Relaxed structures: P4/nmm BiOF(001) on F-43m ZnTe(100)

5 cells of BiOF(001) on 4 of ZnTe(100), with [120] along [01-1]; the film is strained by +3.2% and +3.2% in the plane and −3.0% along its normal. The learned potential PET-MAD placed the film on the substrate, for up to three pairs of terminations. DFT then relaxed up to 6 Å on each side of the interface, with the rest of the substrate held and the rest of the film rigid, and the same atoms of each slab alone.

The interface (30 Bi, 30 F, 30 O, 24 Te and 24 Zn atoms), relaxed in r2SCAN+rVV10:
138
Lattice="0 8.606 0 -8.606 0 0 0 0 48" pbc="T T F"
Zn -0.003 0.005 6.818
Zn -4.306 4.308 6.818
Te -4.299 1.874 6.862
Te -8.604 2.439 6.865
Te -8.602 6.177 6.862
Te -4.301 6.742 6.865
Zn -6.45 2.152 8.455
Zn -2.15 2.154 8.456
Zn -6.452 6.457 8.456
Zn -2.147 6.455 8.455
Te -6.468 0.002 9.992
Te -2.138 0 9.992
Te -6.441 4.303 9.992
Te -2.165 4.304 9.992
Zn -4.303 0 11.517
Zn 0 0 11.517
Zn -4.303 4.303 11.517
Zn 0 4.303 11.517
Te -4.303 2.151 13.038
Te 0 2.151 13.038
Te -4.303 6.455 13.038
Te 0 6.455 13.038
Zn -6.455 2.151 14.56
Zn -2.151 2.151 14.56
Zn -6.455 6.455 14.56
Zn -2.151 6.455 14.56
Te -6.455 0 16.081
Te -2.151 0 16.081
Te -6.455 4.303 16.081
Te -2.151 4.303 16.081
Zn -4.303 0 17.602
Zn 0 0 17.602
Zn -4.303 4.303 17.602
Zn 0 4.303 17.602
Te -4.309 2.136 19.124
Te -8.591 2.166 19.125
Te -8.583 6.437 19.121
Te -4.331 6.473 19.124
Zn -2.147 2.146 20.641
Zn -2.154 6.445 20.601
Zn -6.448 2.164 20.68
Zn -6.461 6.467 20.707
Te -2.623 4.321 22.165
Te -1.67 8.572 22.155
Te -6.53 0.022 22.278
Te -6.373 4.306 22.263
Zn -4.074 0.187 22.724
Zn -0.217 4.085 22.709
F -3.723 0.633 24.679
F -0.527 3.544 24.659
F -4.951 5.79 25.049
F -7.786 6.972 25.043
F -6.316 2.275 25.118
Bi -4.062 2.803 25.722
Bi -5.743 7.863 25.743
Bi -0.321 1.222 25.781
Bi -7.221 4.59 25.791
Bi -2.18 6.339 25.782
O -2.128 2.035 26.831
O -2.995 4.646 26.93
O -0.467 5.463 26.932
O -1.301 8.062 26.887
O -3.826 7.225 27.01
O -7.345 0.317 27.084
O -4.71 1.237 27.071
O -8.151 2.878 27.064
O -5.54 3.786 27.162
O -6.423 6.34 27.237
Bi -2.993 0.405 28.242
Bi -4.606 5.496 28.245
Bi -6.42 1.924 28.294
Bi -1.291 3.693 28.27
Bi -8.297 7.059 28.286
F -0.652 1.345 29.133
F -3.582 2.816 29.138
F -2.008 6.343 29.115
F -7.728 4.808 29.184
F -5.417 8.371 29.192
F -3.008 0.34 30.91
F -6.45 2.061 30.91
F -1.287 3.782 30.91
F -4.729 5.503 30.91
F -8.172 7.224 30.91
Bi -0.441 1.196 31.771
Bi -3.883 2.917 31.771
Bi -7.325 4.638 31.771
Bi -2.162 6.359 31.771
Bi -5.604 8.08 31.771
O -7.322 0.336 33.022
O -4.74 1.197 33.022
O -2.158 2.057 33.022
O -8.182 2.918 33.022
O -5.601 3.778 33.022
O -3.018 4.639 33.022
O -0.437 5.499 33.022
O -6.461 6.361 33.022
O -3.88 7.221 33.022
O -1.297 8.082 33.022
Bi -3.025 0.331 34.271
Bi -6.467 2.052 34.271
Bi -1.304 3.773 34.271
Bi -4.746 5.495 34.271
Bi -8.188 7.216 34.271
F -0.423 1.205 35.132
F -3.866 2.926 35.132
F -7.308 4.647 35.132
F -2.145 6.369 35.132
F -5.587 8.09 35.132
F -2.911 0.141 36.886
F -6.353 1.862 36.886
F -1.19 3.583 36.886
F -4.632 5.304 36.886
F -8.075 7.025 36.886
Bi -0.515 1.36 37.788
Bi -3.958 3.081 37.788
Bi -7.4 4.802 37.788
Bi -2.237 6.523 37.788
Bi -5.679 8.245 37.788
O -7.348 0.384 39.032
O -4.76 1.246 39.037
O -2.185 2.106 39.032
O -8.203 2.968 39.037
O -5.627 3.827 39.032
O -3.039 4.689 39.037
O -0.464 5.548 39.032
O -6.481 6.41 39.037
O -3.906 7.269 39.032
O -1.318 8.131 39.037
Bi -3.125 0.601 40.313
Bi -6.567 2.322 40.313
Bi -1.404 4.043 40.313
Bi -4.846 5.764 40.313
Bi -8.289 7.486 40.313
F -0.311 0.907 41.169
F -3.753 2.628 41.169
F -7.196 4.349 41.169
F -2.032 6.071 41.169
F -5.474 7.792 41.169

The strained slab of P4/nmm BiOF(001) alone (30 Bi, 30 F and 30 O atoms), relaxed in r2SCAN+rVV10:
90
Lattice="0 8.606 0 -8.606 0 0 0 0 30.24" pbc="T T F"
F -0.847 3.656 6.998
F -4.491 5.974 6.964
F -7.956 7.721 6.989
F -3.032 8.573 7.025
F -6.839 2.129 7.064
Bi -0.258 1.12 7.838
Bi -7.516 4.437 7.83
Bi -2.377 6.537 7.811
Bi -5.611 8.011 7.861
Bi -3.882 2.927 7.962
O -4.738 1.224 9.108
O -2.191 2.089 9.077
O -5.601 3.754 9.101
O -3.045 4.636 9.062
O -0.39 5.451 9.101
O -6.448 6.391 9.067
O -1.28 8.07 9.129
O -7.295 0.366 9.21
O -8.17 2.9 9.234
O -3.876 7.245 9.192
Bi -2.893 0.448 10.41
Bi -6.403 2.066 10.353
Bi -1.405 3.85 10.363
Bi -4.879 5.596 10.412
Bi -8.212 7.118 10.359
F -0.755 1.175 11.275
F -3.746 2.789 11.258
F -7.104 4.864 11.255
F -1.931 6.196 11.255
F -5.589 7.773 11.289
F -3 0.32 13.034
F -6.442 2.042 13.034
F -1.279 3.763 13.034
F -4.721 5.484 13.034
F -8.164 7.205 13.034
Bi -0.433 1.177 13.896
Bi -3.875 2.898 13.896
Bi -7.317 4.619 13.896
Bi -2.154 6.34 13.896
Bi -5.596 8.061 13.896
O -7.314 0.317 15.146
O -4.732 1.178 15.147
O -2.15 2.038 15.146
O -8.174 2.899 15.147
O -5.593 3.759 15.146
O -3.01 4.62 15.147
O -0.429 5.48 15.146
O -6.453 6.341 15.147
O -3.872 7.201 15.146
O -1.289 8.063 15.147
Bi -3.017 0.312 16.396
Bi -6.459 2.033 16.396
Bi -1.296 3.754 16.396
Bi -4.738 5.476 16.396
Bi -8.18 7.197 16.396
F -0.415 1.186 17.257
F -3.858 2.907 17.257
F -7.3 4.628 17.257
F -2.137 6.349 17.257
F -5.579 8.07 17.257
F -2.903 0.121 19.01
F -6.345 1.843 19.01
F -1.182 3.564 19.01
F -4.624 5.285 19.01
F -8.066 7.006 19.01
Bi -0.507 1.341 19.912
Bi -3.95 3.062 19.912
Bi -7.392 4.783 19.912
Bi -2.229 6.504 19.912
Bi -5.671 8.225 19.912
O -7.34 0.365 21.156
O -4.752 1.227 21.161
O -2.177 2.086 21.156
O -8.195 2.949 21.161
O -5.619 3.808 21.156
O -3.031 4.67 21.161
O -0.456 5.529 21.156
O -6.473 6.391 21.161
O -3.898 7.25 21.156
O -1.31 8.112 21.161
Bi -3.117 0.582 22.438
Bi -6.559 2.303 22.438
Bi -1.396 4.024 22.438
Bi -4.838 5.745 22.438
Bi -8.281 7.466 22.438
F -0.303 0.888 23.294
F -3.745 2.609 23.294
F -7.188 4.33 23.294
F -2.024 6.051 23.294
F -5.466 7.772 23.294

The interface (30 Bi, 30 F, 30 O, 24 Te and 24 Zn atoms), relaxed in r2SCAN+rVV10:
138
Lattice="0 8.606 0 -8.606 0 0 0 0 51.2" pbc="T T F"
Te -4.298 2.135 6.885
Te -8.601 6.438 6.885
Zn -5.872 2.158 8.812
Zn -2.727 2.161 8.817
Zn -7.03 6.464 8.817
Zn -1.569 6.461 8.812
Te -6.455 0.009 10.207
Te -2.15 0.004 10.206
Te -6.453 4.307 10.206
Te -2.152 4.312 10.207
Zn 0 0.021 11.746
Zn -8.605 4.281 11.743
Zn -4.303 4.324 11.746
Zn -4.302 8.584 11.743
Te -4.303 2.151 13.258
Te 0 2.151 13.258
Te -4.303 6.455 13.258
Te 0 6.455 13.258
Zn -6.455 2.151 14.779
Zn -2.151 2.151 14.779
Zn -6.455 6.455 14.779
Zn -2.151 6.455 14.779
Te -6.455 0 16.3
Te -2.151 0 16.3
Te -6.455 4.303 16.3
Te -2.151 4.303 16.3
Zn -4.303 0 17.822
Zn 0 0 17.822
Zn -4.303 4.303 17.822
Zn 0 4.303 17.822
Te -4.303 2.151 19.343
Te 0 2.151 19.343
Te -4.303 6.455 19.343
Te 0 6.455 19.343
Zn -6.434 2.139 20.858
Zn -2.172 2.158 20.861
Zn -6.472 6.44 20.856
Zn -2.134 6.458 20.855
Te -2.08 0.001 22.388
Te -6.544 4.288 22.394
Te -2.251 4.313 22.394
Te -6.365 8.589 22.386
Zn -8.498 0.54 23.776
Zn -0.125 3.731 23.787
Zn -4.427 4.855 23.817
Zn -4.192 8.042 23.818
Te -0.025 2.128 25.676
Te -4.339 6.449 25.721
F -5.254 4.361 27.942
F -6.373 1.355 28.05
F -1.614 3.763 27.983
F -0.4 6.774 28.037
F -3.071 8.433 28.105
Bi -1.019 0.457 28.889
Bi -4.427 2.432 28.857
Bi -7.696 4.07 28.922
Bi -2.384 5.708 28.851
Bi -5.961 7.673 28.974
O -8.565 2.388 30.083
O -3.402 4.076 30.139
O -6.855 5.788 30.09
O -5.106 0.636 30.221
O -2.5 1.457 30.192
O -6.006 3.187 30.159
O -0.784 4.979 30.188
O -4.306 6.702 30.151
O -7.697 8.357 30.158
O -1.661 7.515 30.284
Bi -7.01 1.616 31.439
Bi -1.753 3.131 31.417
Bi -5.016 5.036 31.432
Bi -8.463 6.644 31.38
Bi -3.449 8.386 31.417
F -0.642 0.91 32.304
F -3.968 2.364 32.321
F -7.671 3.83 32.297
F -2.876 5.758 32.313
F -5.977 7.254 32.309
F -6.833 1.487 34.07
F -1.669 3.208 34.07
F -5.112 4.929 34.07
F -8.554 6.651 34.07
F -3.391 8.372 34.07
Bi -0.823 0.622 34.932
Bi -4.266 2.343 34.932
Bi -7.708 4.064 34.932
Bi -2.545 5.785 34.932
Bi -5.987 7.507 34.932
O -5.122 0.623 36.183
O -2.541 1.483 36.182
O -8.565 2.345 36.183
O -5.983 3.204 36.182
O -3.401 4.066 36.183
O -0.82 4.926 36.182
O -6.843 5.787 36.183
O -4.262 6.647 36.182
O -1.68 7.508 36.183
O -7.704 8.368 36.182
Bi -6.85 1.479 37.431
Bi -1.686 3.2 37.431
Bi -5.128 4.921 37.431
Bi -8.571 6.642 37.431
Bi -3.407 8.363 37.431
F -0.806 0.631 38.293
F -4.248 2.352 38.293
F -7.691 4.074 38.293
F -2.527 5.795 38.293
F -5.97 7.516 38.293
F -6.736 1.288 40.046
F -1.572 3.009 40.046
F -5.015 4.73 40.046
F -8.457 6.452 40.046
F -3.294 8.173 40.046
Bi -0.898 0.786 40.948
Bi -4.34 2.507 40.948
Bi -7.783 4.228 40.948
Bi -2.619 5.95 40.948
Bi -6.062 7.671 40.948
O -5.143 0.673 42.197
O -2.567 1.532 42.192
O -8.585 2.394 42.197
O -6.01 3.253 42.192
O -3.422 4.115 42.197
O -0.846 4.974 42.192
O -6.864 5.836 42.197
O -4.289 6.696 42.192
O -1.7 7.558 42.197
O -7.731 8.417 42.192
Bi -3.508 0.027 43.474
Bi -6.95 1.748 43.474
Bi -1.786 3.469 43.474
Bi -5.229 5.191 43.474
Bi -0.065 6.912 43.474
F -0.693 0.333 44.33
F -4.136 2.054 44.33
F -7.578 3.776 44.33
F -2.415 5.497 44.33
F -5.857 7.218 44.33
